Relaxed structures from a DFT study of the reaction InCH3(g) → InCH3* (adsorption of a growth species) on clean GaP(001)-2×4 with mixed dimers

They can include metastable forms, forms that only their symmetry keeps from distorting, and reference structures, such as a clean host or a free molecule. Many lattices were held, and may come from another functional. Learned potentials proposed many of the starting structures, and made any amorphous part.

A slab (1 C, 50 Ga, 27 H, 1 In and 50 P atoms), relaxed in r2SCAN+rVV10 with the first 56 atoms held:
129
Lattice="15.3776 0 0 0 15.3776 0 0 0 27.5" pbc="T T F"
H 0.835 0 6
H 3.01 0 6
H 6.854 0 6
H 8.524 0 6
H 10.698 0 6
H 14.543 0 6
H 3.01 3.844 6
H 4.679 3.844 6
H 6.854 3.844 6
H 10.698 3.844 6
H 12.368 3.844 6
H 14.543 3.844 6
H 0.835 7.689 6
H 3.01 7.689 6
H 6.854 7.689 6
H 8.524 7.689 6
H 10.698 7.689 6
H 14.543 7.689 6
H 3.01 11.533 6
H 4.679 11.533 6
H 6.854 11.533 6
H 10.698 11.533 6
H 12.368 11.533 6
H 14.543 11.533 6
P 1.922 0 6.929
P 5.767 0 6.929
P 9.611 0 6.929
P 13.455 0 6.929
P 1.922 3.844 6.929
P 5.767 3.844 6.929
P 9.611 3.844 6.929
P 13.455 3.844 6.929
P 1.922 7.689 6.929
P 5.767 7.689 6.929
P 9.611 7.689 6.929
P 13.455 7.689 6.929
P 1.922 11.533 6.929
P 5.767 11.533 6.929
P 9.611 11.533 6.929
P 13.455 11.533 6.929
Ga 1.922 1.922 8.288
Ga 5.767 1.922 8.288
Ga 9.611 1.922 8.288
Ga 13.455 1.922 8.288
Ga 1.922 5.767 8.288
Ga 5.767 5.767 8.288
Ga 9.611 5.767 8.288
Ga 13.455 5.767 8.288
Ga 1.922 9.611 8.288
Ga 5.767 9.611 8.288
Ga 9.611 9.611 8.288
Ga 13.455 9.611 8.288
Ga 1.922 13.455 8.288
Ga 5.767 13.455 8.288
Ga 9.611 13.455 8.288
Ga 13.455 13.455 8.288
P 3.845 1.874 9.608
P 11.556 1.949 9.625
P 7.707 1.972 9.626
P 3.846 5.749 9.62
P 7.71 5.76 9.629
P 11.55 5.799 9.637
P 3.853 9.585 9.624
P 11.56 9.603 9.63
P 7.705 9.66 9.64
P 3.857 13.428 9.635
P 7.702 13.378 9.625
P 11.569 13.515 9.602
P 0.015 1.955 9.729
P 0.016 5.71 9.715
P 0.021 9.643 9.718
P 0.028 13.447 9.712
Ga 11.661 0.042 10.948
Ga 3.917 7.665 10.941
Ga 11.556 11.579 10.928
Ga 3.913 15.348 10.95
Ga 7.735 15.355 10.878
Ga 3.877 3.793 10.965
Ga 7.762 3.877 11.016
Ga 11.497 3.875 11.011
Ga 7.737 7.717 10.964
Ga 11.596 7.701 10.999
Ga 3.965 11.494 11.019
Ga 0.049 0.012 11.121
Ga 0.028 7.663 11.066
Ga 7.775 11.519 11.086
Ga 0.126 11.559 11.133
Ga 0.042 3.833 11.201
P 5.841 15.276 12.232
P 9.682 15.375 12.176
P 5.824 3.794 12.313
P 5.81 7.599 12.268
P 9.658 7.773 12.326
P 9.594 3.941 12.448
P 2.007 7.662 12.445
P 9.713 11.593 12.368
P 13.484 11.616 12.432
P 2.064 0.008 12.503
P 13.463 0.071 12.545
P 13.361 3.853 12.545
P 13.491 7.657 12.512
P 5.872 11.444 12.474
P 2.071 11.524 12.543
P 2.051 3.777 12.553
Ga 12.542 9.65 13.292
Ga 3.066 5.75 13.372
Ga 3.069 9.548 13.429
Ga 3.132 13.473 13.43
Ga 12.4 13.522 13.409
Ga 3.245 1.872 13.528
Ga 12.231 1.93 13.533
Ga 12.301 5.803 13.511
Ga 5.926 1.805 13.603
Ga 9.547 1.868 13.608
Ga 5.544 5.681 13.742
Ga 10.132 9.669 13.725
Ga 9.885 13.546 13.746
Ga 5.566 9.396 13.783
Ga 5.648 13.445 13.816
Ga 9.72 5.933 13.88
Ga 7.762 14.463 14.732
Ga 7.467 6.705 14.873
P 7.741 1.431 15.11
P 6.605 8.702 15.772
In 8.637 10.188 15.753
H 7.782 12.313 17.214
H 9.566 12.323 17.249
C 8.678 11.694 17.314
H 8.645 11.202 18.289

A slab (1 C, 50 Ga, 27 H, 1 In and 50 P atoms), relaxed in r2SCAN+rVV10 with the first 56 atoms held:
129
Lattice="15.3776 0 0 0 15.3776 0 0 0 27.5" pbc="T T F"
H 0.835 0 6
H 3.01 0 6
H 6.854 0 6
H 8.524 0 6
H 10.698 0 6
H 14.543 0 6
H 3.01 3.844 6
H 4.679 3.844 6
H 6.854 3.844 6
H 10.698 3.844 6
H 12.368 3.844 6
H 14.543 3.844 6
H 0.835 7.689 6
H 3.01 7.689 6
H 6.854 7.689 6
H 8.524 7.689 6
H 10.698 7.689 6
H 14.543 7.689 6
H 3.01 11.533 6
H 4.679 11.533 6
H 6.854 11.533 6
H 10.698 11.533 6
H 12.368 11.533 6
H 14.543 11.533 6
P 1.922 0 6.929
P 5.767 0 6.929
P 9.611 0 6.929
P 13.455 0 6.929
P 1.922 3.844 6.929
P 5.767 3.844 6.929
P 9.611 3.844 6.929
P 13.455 3.844 6.929
P 1.922 7.689 6.929
P 5.767 7.689 6.929
P 9.611 7.689 6.929
P 13.455 7.689 6.929
P 1.922 11.533 6.929
P 5.767 11.533 6.929
P 9.611 11.533 6.929
P 13.455 11.533 6.929
Ga 1.922 1.922 8.288
Ga 5.767 1.922 8.288
Ga 9.611 1.922 8.288
Ga 13.455 1.922 8.288
Ga 1.922 5.767 8.288
Ga 5.767 5.767 8.288
Ga 9.611 5.767 8.288
Ga 13.455 5.767 8.288
Ga 1.922 9.611 8.288
Ga 5.767 9.611 8.288
Ga 9.611 9.611 8.288
Ga 13.455 9.611 8.288
Ga 1.922 13.455 8.288
Ga 5.767 13.455 8.288
Ga 9.611 13.455 8.288
Ga 13.455 13.455 8.288
P 3.845 1.875 9.609
P 11.557 1.948 9.626
P 7.707 1.974 9.627
P 3.847 5.748 9.621
P 7.71 5.76 9.63
P 11.55 5.797 9.637
P 3.853 9.587 9.624
P 11.561 9.602 9.63
P 7.705 9.66 9.64
P 3.857 13.431 9.635
P 7.702 13.379 9.625
P 11.569 13.516 9.602
P 0.015 1.956 9.729
P 0.016 5.709 9.715
P 0.022 9.643 9.717
P 0.029 13.449 9.712
Ga 11.663 0.043 10.95
Ga 3.917 7.665 10.94
Ga 11.558 11.579 10.926
Ga 7.736 15.356 10.877
Ga 3.878 3.793 10.968
Ga 7.762 3.877 11.017
Ga 11.497 3.873 11.013
Ga 7.738 7.717 10.965
Ga 11.598 7.7 10.998
Ga 3.965 11.496 11.019
Ga 3.913 15.35 10.951
Ga 0.05 0.013 11.122
Ga 0.029 7.663 11.064
Ga 7.776 11.519 11.084
Ga 0.127 11.561 11.131
Ga 0.043 3.833 11.203
P 9.683 -0.001 12.176
P 5.842 15.279 12.232
P 5.825 3.795 12.315
P 5.81 7.601 12.267
P 9.66 7.774 12.326
P 9.595 3.94 12.45
P 2.007 7.663 12.444
P 9.715 11.594 12.366
P 13.486 11.616 12.43
P 2.065 0.01 12.505
P 13.465 0.071 12.546
P 13.361 3.852 12.546
P 13.493 7.657 12.512
P 5.873 11.447 12.473
P 2.071 11.527 12.542
P 2.052 3.776 12.555
Ga 12.545 9.65 13.292
Ga 3.066 5.751 13.371
Ga 3.069 9.55 13.426
Ga 3.134 13.474 13.431
Ga 12.401 13.522 13.409
Ga 3.245 1.872 13.533
Ga 12.235 1.929 13.538
Ga 12.301 5.802 13.509
Ga 5.928 1.806 13.606
Ga 9.55 1.868 13.612
Ga 5.544 5.684 13.742
Ga 10.135 9.672 13.724
Ga 9.886 13.547 13.744
Ga 5.566 9.4 13.782
Ga 5.65 13.447 13.815
Ga 9.719 5.934 13.879
Ga 7.764 14.464 14.732
Ga 7.467 6.711 14.869
P 7.743 1.432 15.113
In 8.63 10.202 15.741
P 6.606 8.708 15.771
H 7.764 12.357 17.146
H 9.547 12.352 17.226
C 8.652 11.732 17.28
H 8.589 11.258 18.263

A slab (1 C, 50 Ga, 27 H, 1 In and 50 P atoms), relaxed in r2SCAN+rVV10 with the first 56 atoms held:
129
Lattice="15.3776 0 0 0 15.3776 0 0 0 27.5" pbc="T T F"
H 0.835 0 6
H 3.01 0 6
H 6.854 0 6
H 8.524 0 6
H 10.698 0 6
H 14.543 0 6
H 3.01 3.844 6
H 4.679 3.844 6
H 6.854 3.844 6
H 10.698 3.844 6
H 12.368 3.844 6
H 14.543 3.844 6
H 0.835 7.689 6
H 3.01 7.689 6
H 6.854 7.689 6
H 8.524 7.689 6
H 10.698 7.689 6
H 14.543 7.689 6
H 3.01 11.533 6
H 4.679 11.533 6
H 6.854 11.533 6
H 10.698 11.533 6
H 12.368 11.533 6
H 14.543 11.533 6
P 1.922 0 6.929
P 5.767 0 6.929
P 9.611 0 6.929
P 13.455 0 6.929
P 1.922 3.844 6.929
P 5.767 3.844 6.929
P 9.611 3.844 6.929
P 13.455 3.844 6.929
P 1.922 7.689 6.929
P 5.767 7.689 6.929
P 9.611 7.689 6.929
P 13.455 7.689 6.929
P 1.922 11.533 6.929
P 5.767 11.533 6.929
P 9.611 11.533 6.929
P 13.455 11.533 6.929
Ga 1.922 1.922 8.288
Ga 5.767 1.922 8.288
Ga 9.611 1.922 8.288
Ga 13.455 1.922 8.288
Ga 1.922 5.767 8.288
Ga 5.767 5.767 8.288
Ga 9.611 5.767 8.288
Ga 13.455 5.767 8.288
Ga 1.922 9.611 8.288
Ga 5.767 9.611 8.288
Ga 9.611 9.611 8.288
Ga 13.455 9.611 8.288
Ga 1.922 13.455 8.288
Ga 5.767 13.455 8.288
Ga 9.611 13.455 8.288
Ga 13.455 13.455 8.288
P 3.853 1.923 9.624
P 11.559 1.925 9.624
P 7.706 1.978 9.626
P 7.704 5.724 9.605
P 3.852 5.779 9.631
P 11.559 5.783 9.631
P 3.85 9.581 9.622
P 7.704 9.646 9.629
P 11.56 9.583 9.62
P 7.704 13.408 9.591
P 3.846 13.458 9.618
P 11.564 13.47 9.618
P 0.02 1.965 9.731
P 0.02 5.74 9.747
P 0.02 9.638 9.73
P 0.02 13.428 9.734
Ga 3.907 0.002 10.934
Ga 11.667 0.012 10.943
Ga 7.733 7.667 10.918
Ga 7.74 15.365 10.868
Ga 3.913 3.85 11.004
Ga 7.765 3.869 11.029
Ga 11.525 3.853 11.002
Ga 3.915 7.684 10.986
Ga 11.648 7.688 10.986
Ga 3.892 11.511 10.972
Ga 7.762 11.549 11.005
Ga 11.539 11.521 10.958
Ga 0.043 0.014 11.107
Ga 0.042 7.697 11.145
Ga 0.077 3.847 11.21
Ga 0.078 11.528 11.18
P 9.669 7.64 12.223
P 5.841 15.315 12.206
P 9.682 15.329 12.165
P 5.844 7.627 12.271
P 5.838 11.563 12.322
P 5.866 3.904 12.389
P 9.618 3.914 12.429
P 9.643 11.573 12.357
P 2.056 0.041 12.493
P 13.463 0.037 12.548
P 13.388 3.844 12.542
P 2.066 7.708 12.529
P 13.4 11.499 12.507
P 2.093 3.844 12.589
P 13.447 7.712 12.576
P 2.074 11.495 12.564
Ga 3.083 13.478 13.369
Ga 12.403 13.467 13.374
Ga 3.227 1.913 13.508
Ga 12.274 1.92 13.514
Ga 3.194 5.806 13.472
Ga 12.305 5.799 13.471
Ga 3.255 9.577 13.544
Ga 12.236 9.597 13.535
Ga 5.879 1.84 13.566
Ga 9.614 1.832 13.565
Ga 5.948 9.567 13.586
Ga 9.552 9.558 13.583
Ga 5.577 13.477 13.759
Ga 9.905 13.509 13.751
Ga 5.769 5.851 13.901
Ga 9.732 5.893 13.89
Ga 7.735 14.335 14.667
P 7.747 1.338 15.02
P 7.75 9.349 15.088
Ga 7.761 6.969 15.347
In 7.783 4.073 15.847
C 7.769 6.73 17.359
H 8.647 6.209 17.747
H 7.792 7.757 17.736
H 6.87 6.248 17.751

A slab (1 C, 50 Ga, 27 H, 1 In and 50 P atoms), relaxed in r2SCAN+rVV10 with the first 56 atoms held:
129
Lattice="15.3776 0 0 0 15.3776 0 0 0 27.5" pbc="T T F"
H 0.835 0 6
H 3.01 0 6
H 6.854 0 6
H 8.524 0 6
H 10.698 0 6
H 14.543 0 6
H 3.01 3.844 6
H 4.679 3.844 6
H 6.854 3.844 6
H 10.698 3.844 6
H 12.368 3.844 6
H 14.543 3.844 6
H 0.835 7.689 6
H 3.01 7.689 6
H 6.854 7.689 6
H 8.524 7.689 6
H 10.698 7.689 6
H 14.543 7.689 6
H 3.01 11.533 6
H 4.679 11.533 6
H 6.854 11.533 6
H 10.698 11.533 6
H 12.368 11.533 6
H 14.543 11.533 6
P 1.922 0 6.929
P 5.767 0 6.929
P 9.611 0 6.929
P 13.455 0 6.929
P 1.922 3.844 6.929
P 5.767 3.844 6.929
P 9.611 3.844 6.929
P 13.455 3.844 6.929
P 1.922 7.689 6.929
P 5.767 7.689 6.929
P 9.611 7.689 6.929
P 13.455 7.689 6.929
P 1.922 11.533 6.929
P 5.767 11.533 6.929
P 9.611 11.533 6.929
P 13.455 11.533 6.929
Ga 1.922 1.922 8.288
Ga 5.767 1.922 8.288
Ga 9.611 1.922 8.288
Ga 13.455 1.922 8.288
Ga 1.922 5.767 8.288
Ga 5.767 5.767 8.288
Ga 9.611 5.767 8.288
Ga 13.455 5.767 8.288
Ga 1.922 9.611 8.288
Ga 5.767 9.611 8.288
Ga 9.611 9.611 8.288
Ga 13.455 9.611 8.288
Ga 1.922 13.455 8.288
Ga 5.767 13.455 8.288
Ga 9.611 13.455 8.288
Ga 13.455 13.455 8.288
P 3.853 1.922 9.626
P 11.559 1.92 9.626
P 7.706 1.975 9.627
P 7.705 5.72 9.605
P 3.853 5.776 9.632
P 11.558 5.778 9.632
P 3.85 9.582 9.62
P 7.704 9.645 9.629
P 11.56 9.581 9.619
P 7.704 13.409 9.591
P 3.846 13.463 9.618
P 11.564 13.47 9.618
P 0.021 1.963 9.733
P 0.02 5.738 9.746
P 0.02 9.638 9.73
P 0.02 13.43 9.735
Ga 3.909 0.004 10.939
Ga 11.666 0.008 10.947
Ga 7.732 7.665 10.914
Ga 7.74 15.364 10.872
Ga 3.916 3.848 11.008
Ga 11.526 3.848 11.003
Ga 7.766 3.865 11.031
Ga 3.915 7.683 10.982
Ga 11.647 7.685 10.984
Ga 3.893 11.515 10.966
Ga 7.764 11.55 11.003
Ga 11.54 11.52 10.955
Ga 0.045 0.013 11.113
Ga 0.041 7.695 11.142
Ga 0.079 3.844 11.211
Ga 0.078 11.529 11.177
P 9.668 7.637 12.222
P 5.841 15.315 12.212
P 9.681 15.321 12.172
P 5.843 7.63 12.266
P 5.838 11.566 12.316
P 5.869 3.9 12.395
P 9.618 3.906 12.433
P 9.645 11.572 12.354
P 2.059 0.039 12.499
P 13.388 3.838 12.544
P 2.065 7.707 12.526
P 13.4 11.497 12.504
P 13.464 0.034 12.552
P 2.094 3.839 12.593
P 13.446 7.708 12.573
P 2.075 11.497 12.558
Ga 3.088 13.475 13.375
Ga 12.402 13.462 13.377
Ga 3.231 1.91 13.518
Ga 12.271 1.914 13.52
Ga 3.188 5.805 13.472
Ga 12.305 5.794 13.465
Ga 3.258 9.579 13.528
Ga 12.233 9.593 13.526
Ga 5.885 1.835 13.578
Ga 9.611 1.823 13.574
Ga 5.947 9.571 13.578
Ga 9.546 9.556 13.577
Ga 5.583 13.473 13.762
Ga 9.905 13.5 13.76
Ga 5.764 5.856 13.895
Ga 9.735 5.889 13.887
Ga 7.739 14.329 14.673
P 7.749 1.327 15.034
P 7.747 9.365 15.085
Ga 7.762 6.987 15.338
In 7.763 4.097 15.789
C 7.779 6.837 17.349
H 6.814 7.213 17.7
H 8.555 7.538 17.667
H 7.971 5.878 17.837

A slab (1 C, 50 Ga, 27 H, 1 In and 50 P atoms), relaxed in r2SCAN+rVV10 with the first 56 atoms held:
129
Lattice="15.3776 0 0 0 15.3776 0 0 0 27.5" pbc="T T F"
H 0.835 0 6
H 3.01 0 6
H 6.854 0 6
H 8.524 0 6
H 10.698 0 6
H 14.543 0 6
H 3.01 3.844 6
H 4.679 3.844 6
H 6.854 3.844 6
H 10.698 3.844 6
H 12.368 3.844 6
H 14.543 3.844 6
H 0.835 7.689 6
H 3.01 7.689 6
H 6.854 7.689 6
H 8.524 7.689 6
H 10.698 7.689 6
H 14.543 7.689 6
H 3.01 11.533 6
H 4.679 11.533 6
H 6.854 11.533 6
H 10.698 11.533 6
H 12.368 11.533 6
H 14.543 11.533 6
P 1.922 0 6.929
P 5.767 0 6.929
P 9.611 0 6.929
P 13.455 0 6.929
P 1.922 3.844 6.929
P 5.767 3.844 6.929
P 9.611 3.844 6.929
P 13.455 3.844 6.929
P 1.922 7.689 6.929
P 5.767 7.689 6.929
P 9.611 7.689 6.929
P 13.455 7.689 6.929
P 1.922 11.533 6.929
P 5.767 11.533 6.929
P 9.611 11.533 6.929
P 13.455 11.533 6.929
Ga 1.922 1.922 8.288
Ga 5.767 1.922 8.288
Ga 9.611 1.922 8.288
Ga 13.455 1.922 8.288
Ga 1.922 5.767 8.288
Ga 5.767 5.767 8.288
Ga 9.611 5.767 8.288
Ga 13.455 5.767 8.288
Ga 1.922 9.611 8.288
Ga 5.767 9.611 8.288
Ga 9.611 9.611 8.288
Ga 13.455 9.611 8.288
Ga 1.922 13.455 8.288
Ga 5.767 13.455 8.288
Ga 9.611 13.455 8.288
Ga 13.455 13.455 8.288
P 3.849 1.905 9.617
P 11.56 1.92 9.625
P 7.709 1.973 9.633
P 7.706 5.728 9.603
P 3.847 5.76 9.619
P 11.554 5.805 9.648
P 3.85 9.6 9.616
P 11.56 9.602 9.616
P 7.708 9.666 9.634
P 7.708 13.395 9.613
P 11.559 13.443 9.648
P 3.85 13.459 9.621
P 0.02 1.958 9.731
P 0.025 5.717 9.716
P 0.026 9.648 9.717
P 0.03 13.449 9.717
Ga 11.666 0.003 10.95
Ga 3.912 7.681 10.929
Ga 7.742 7.684 10.9
Ga 3.915 15.374 10.945
Ga 7.746 15.359 10.888
Ga 3.908 3.824 10.989
Ga 7.776 3.875 11.027
Ga 11.525 3.855 10.994
Ga 11.631 7.741 10.995
Ga 3.93 11.526 10.988
Ga 11.525 11.48 11.025
Ga 0.051 0.015 11.125
Ga 0.058 7.671 11.065
Ga 7.79 11.543 11.063
Ga 0.121 11.562 11.142
Ga 0.074 3.841 11.199
P 5.824 7.64 12.216
P 9.657 7.712 12.237
P 5.842 15.317 12.226
P 9.692 15.335 12.193
P 5.855 3.859 12.356
P 9.632 3.907 12.432
P 5.854 11.54 12.379
P 13.473 11.57 12.449
P 2.068 0.03 12.504
P 13.466 0.06 12.548
P 13.389 3.843 12.532
P 2.04 7.702 12.466
P 13.508 7.711 12.474
P 9.646 11.517 12.474
P 2.078 3.807 12.57
P 2.082 11.527 12.553
Ga 3.098 5.79 13.383
Ga 12.398 5.828 13.436
Ga 3.132 13.49 13.419
Ga 12.432 13.499 13.429
Ga 3.257 1.89 13.531
Ga 12.243 1.924 13.537
Ga 3.172 9.577 13.464
Ga 5.938 1.84 13.604
Ga 9.555 1.845 13.605
Ga 5.757 9.517 13.645
Ga 5.596 5.798 13.764
Ga 9.832 5.9 13.819
Ga 9.379 9.516 13.756
Ga 13.232 9.659 13.841
Ga 5.647 13.483 13.802
Ga 9.895 13.517 13.798
Ga 7.765 14.473 14.727
Ga 7.65 6.812 14.753
P 7.749 1.439 15.109
P 7.496 9.137 15.178
In 11.318 9.153 15.547
C 11.441 8.558 17.619
H 11.66 7.488 17.654
H 10.484 8.738 18.11
H 12.235 9.099 18.135

A slab (1 C, 50 Ga, 27 H, 1 In and 50 P atoms), relaxed in r2SCAN+rVV10 with the first 56 atoms held:
129
Lattice="15.3776 0 0 0 15.3776 0 0 0 27.5" pbc="T T F"
H 0.835 0 6
H 3.01 0 6
H 6.854 0 6
H 8.524 0 6
H 10.698 0 6
H 14.543 0 6
H 3.01 3.844 6
H 4.679 3.844 6
H 6.854 3.844 6
H 10.698 3.844 6
H 12.368 3.844 6
H 14.543 3.844 6
H 0.835 7.689 6
H 3.01 7.689 6
H 6.854 7.689 6
H 8.524 7.689 6
H 10.698 7.689 6
H 14.543 7.689 6
H 3.01 11.533 6
H 4.679 11.533 6
H 6.854 11.533 6
H 10.698 11.533 6
H 12.368 11.533 6
H 14.543 11.533 6
P 1.922 0 6.929
P 5.767 0 6.929
P 9.611 0 6.929
P 13.455 0 6.929
P 1.922 3.844 6.929
P 5.767 3.844 6.929
P 9.611 3.844 6.929
P 13.455 3.844 6.929
P 1.922 7.689 6.929
P 5.767 7.689 6.929
P 9.611 7.689 6.929
P 13.455 7.689 6.929
P 1.922 11.533 6.929
P 5.767 11.533 6.929
P 9.611 11.533 6.929
P 13.455 11.533 6.929
Ga 1.922 1.922 8.288
Ga 5.767 1.922 8.288
Ga 9.611 1.922 8.288
Ga 13.455 1.922 8.288
Ga 1.922 5.767 8.288
Ga 5.767 5.767 8.288
Ga 9.611 5.767 8.288
Ga 13.455 5.767 8.288
Ga 1.922 9.611 8.288
Ga 5.767 9.611 8.288
Ga 9.611 9.611 8.288
Ga 13.455 9.611 8.288
Ga 1.922 13.455 8.288
Ga 5.767 13.455 8.288
Ga 9.611 13.455 8.288
Ga 13.455 13.455 8.288
P 3.852 1.911 9.623
P 11.563 1.916 9.617
P 7.703 1.97 9.631
P 7.704 5.714 9.603
P 3.853 5.764 9.63
P 11.559 5.778 9.631
P 3.848 9.598 9.614
P 11.56 9.602 9.619
P 7.705 9.656 9.621
P 7.703 13.413 9.6
P 3.851 13.465 9.629
P 11.561 13.469 9.626
P 0.02 1.955 9.733
P 0.02 5.737 9.743
P 0.019 9.644 9.729
P 0.02 13.428 9.741
Ga 3.908 7.689 10.943
Ga 7.736 7.673 10.88
Ga 7.735 15.363 10.9
Ga 3.912 0.006 10.962
Ga 11.67 0.014 10.951
Ga 3.921 3.828 11.005
Ga 11.527 3.837 10.993
Ga 7.763 3.861 11.035
Ga 11.655 7.7 10.957
Ga 3.897 11.52 10.984
Ga 11.528 11.529 10.986
Ga 7.755 11.551 11.01
Ga 0.045 0.009 11.132
Ga 0.039 7.698 11.124
Ga 0.081 3.84 11.2
Ga 0.072 11.529 11.192
P 5.839 7.638 12.222
P 9.672 7.654 12.188
P 5.839 15.324 12.246
P 9.69 15.35 12.17
P 5.844 11.554 12.343
P 5.863 3.863 12.396
P 9.626 3.878 12.418
P 9.618 11.571 12.389
P 2.059 0.03 12.51
P 13.396 3.816 12.53
P 2.06 7.724 12.501
P 13.39 11.512 12.527
P 13.457 0.032 12.56
P 2.089 3.814 12.583
P 13.453 7.73 12.558
P 2.074 11.51 12.57
Ga 3.111 5.799 13.404
Ga 12.383 5.79 13.401
Ga 3.139 13.481 13.395
Ga 12.362 13.479 13.417
Ga 3.258 1.883 13.545
Ga 12.234 1.902 13.535
Ga 3.239 9.594 13.518
Ga 12.235 9.604 13.529
Ga 5.954 1.828 13.643
Ga 9.55 1.828 13.612
Ga 5.91 9.541 13.595
Ga 9.554 9.541 13.601
Ga 9.834 13.544 13.738
Ga 5.62 5.826 13.812
Ga 9.873 5.85 13.802
Ga 5.673 13.496 13.77
Ga 7.742 6.813 14.743
Ga 7.923 14.449 15.047
P 7.733 9.183 15.108
P 7.769 1.445 15.16
H 4.723 10.929 16.268
In 6.666 12.831 16.571
C 5.129 11.416 17.157
H 4.332 11.955 17.676
H 5.563 10.667 17.82

A slab (1 C, 50 Ga, 27 H, 1 In and 50 P atoms), relaxed in r2SCAN+rVV10 with the first 56 atoms held:
129
Lattice="15.3776 0 0 0 15.3776 0 0 0 27.5" pbc="T T F"
H 0.835 0 6
H 3.01 0 6
H 6.854 0 6
H 8.524 0 6
H 10.698 0 6
H 14.543 0 6
H 3.01 3.844 6
H 4.679 3.844 6
H 6.854 3.844 6
H 10.698 3.844 6
H 12.368 3.844 6
H 14.543 3.844 6
H 0.835 7.689 6
H 3.01 7.689 6
H 6.854 7.689 6
H 8.524 7.689 6
H 10.698 7.689 6
H 14.543 7.689 6
H 3.01 11.533 6
H 4.679 11.533 6
H 6.854 11.533 6
H 10.698 11.533 6
H 12.368 11.533 6
H 14.543 11.533 6
P 1.922 0 6.929
P 5.767 0 6.929
P 9.611 0 6.929
P 13.455 0 6.929
P 1.922 3.844 6.929
P 5.767 3.844 6.929
P 9.611 3.844 6.929
P 13.455 3.844 6.929
P 1.922 7.689 6.929
P 5.767 7.689 6.929
P 9.611 7.689 6.929
P 13.455 7.689 6.929
P 1.922 11.533 6.929
P 5.767 11.533 6.929
P 9.611 11.533 6.929
P 13.455 11.533 6.929
Ga 1.922 1.922 8.288
Ga 5.767 1.922 8.288
Ga 9.611 1.922 8.288
Ga 13.455 1.922 8.288
Ga 1.922 5.767 8.288
Ga 5.767 5.767 8.288
Ga 9.611 5.767 8.288
Ga 13.455 5.767 8.288
Ga 1.922 9.611 8.288
Ga 5.767 9.611 8.288
Ga 9.611 9.611 8.288
Ga 13.455 9.611 8.288
Ga 1.922 13.455 8.288
Ga 5.767 13.455 8.288
Ga 9.611 13.455 8.288
Ga 13.455 13.455 8.288
P 3.85 1.918 9.618
P 11.56 1.915 9.618
P 7.705 1.971 9.624
P 7.705 5.728 9.603
P 3.85 5.776 9.626
P 11.561 5.78 9.628
P 3.849 9.601 9.62
P 11.562 9.598 9.621
P 7.705 9.655 9.63
P 7.705 13.408 9.602
P 3.85 13.462 9.624
P 11.561 13.468 9.626
P 0.021 1.958 9.732
P 0.021 5.739 9.743
P 0.02 9.64 9.731
P 0.02 13.429 9.738
Ga 3.91 0.007 10.942
Ga 7.739 7.677 10.91
Ga 7.737 15.366 10.886
Ga 11.66 0.011 10.954
Ga 3.913 3.84 10.995
Ga 11.534 3.84 10.988
Ga 7.765 3.867 11.017
Ga 3.91 7.693 10.955
Ga 11.664 7.694 10.965
Ga 3.916 11.526 10.99
Ga 7.766 11.549 11.023
Ga 11.531 11.527 10.984
Ga 0.042 0.01 11.124
Ga 0.049 7.695 11.134
Ga 0.082 3.843 11.2
Ga 0.082 11.53 11.184
P 5.832 7.644 12.236
P 9.688 7.645 12.196
P 5.837 15.334 12.223
P 9.68 15.336 12.186
P 5.859 3.882 12.365
P 9.629 3.881 12.397
P 5.856 11.576 12.366
P 9.634 11.574 12.4
P 2.061 0.04 12.5
P 13.397 3.821 12.527
P 2.065 7.71 12.516
P 13.404 11.51 12.52
P 13.458 0.042 12.555
P 2.089 3.828 12.58
P 13.463 7.71 12.565
P 2.084 11.512 12.571
Ga 3.153 5.791 13.439
Ga 12.36 5.779 13.433
Ga 3.118 13.494 13.396
Ga 12.386 13.482 13.395
Ga 3.251 1.904 13.526
Ga 12.236 1.915 13.533
Ga 3.233 9.586 13.516
Ga 12.277 9.593 13.518
Ga 9.548 1.842 13.6
Ga 5.927 1.857 13.606
Ga 9.625 9.532 13.596
Ga 5.877 9.551 13.601
Ga 5.686 5.83 13.798
Ga 9.824 5.845 13.788
Ga 5.624 13.514 13.807
Ga 9.88 13.53 13.798
Ga 7.75 14.484 14.725
Ga 7.757 6.58 14.991
P 7.753 9.093 15.013
P 7.744 1.449 15.108
In 7.758 7.586 17.371
H 6.852 9.531 19.048
C 7.732 8.887 19.105
H 8.625 9.515 19.078
H 7.711 8.317 20.035
